Relaxed point defects in AgCu2SbSe4 (I-42m)

Each is one defect in a periodic cell, named by the atoms that it adds and removes. Nearby atoms may have rearranged, and its site needn't be the most stable one. Unless it was free, the lattice is the bulk crystal's, which may come from another functional.

One Cu vacancy (Ag6Cu11Sb6Se24), relaxed in r2SCAN:
47
Lattice="2.9245 -8.7736 -5.6485 2.9245 8.7736 -5.6485 11.6981 5.8491 0" pbc="T T T"
Se 10.216 1.471 -9.707
Se 13.18 4.337 -9.688
Se 16.047 7.454 -9.638
Cu 5.842 -2.91 -8.485
Cu 8.736 5.821 -8.537
Cu 14.652 5.861 -8.534
Cu 8.737 0.041 -8.408
Cu 11.676 2.904 -8.43
Se 7.293 -4.408 -7.255
Se 7.144 1.441 -7.313
Se 4.521 4.422 -7.315
Se 4.38 -1.458 -7.213
Se 10.245 -1.434 -7.242
Se 13.129 1.426 -7.18
Se 10.245 4.424 -7.223
Se 7.299 7.289 -7.232
Se 13.157 7.286 -7.236
Sb 5.874 -0.011 -5.685
Ag 8.683 2.848 -5.73
Ag 2.997 3.014 -5.719
Sb 5.79 5.875 -5.683
Sb 5.864 -5.816 -5.619
Ag 3.008 -3.003 -5.557
Ag 8.772 -2.933 -5.635
Ag 14.531 -2.841 -5.596
Sb 11.682 -0.032 -5.613
Sb 11.715 5.848 -5.65
Ag 8.796 8.772 -5.647
Sb 11.7 11.7 -5.647
Se 4.413 1.428 -4.106
Se 10.243 1.473 -4.088
Se 7.266 4.437 -4.117
Se 13.132 4.4 -4.055
Se 4.396 7.325 -4.066
Se 13.137 10.244 -4.07
Se 4.418 -4.546 -3.983
Se 7.283 -1.434 -4.047
Se 10.281 7.286 -4.05
Cu 5.845 2.928 -2.871
Cu 2.935 -0.004 -2.834
Cu 8.799 0.006 -2.824
Cu 11.709 2.903 -2.765
Cu 8.756 5.853 -2.845
Cu 11.708 8.772 -2.779
Se 1.514 1.488 -1.554
Se 7.338 1.503 -1.602
Se 10.204 4.379 -1.585
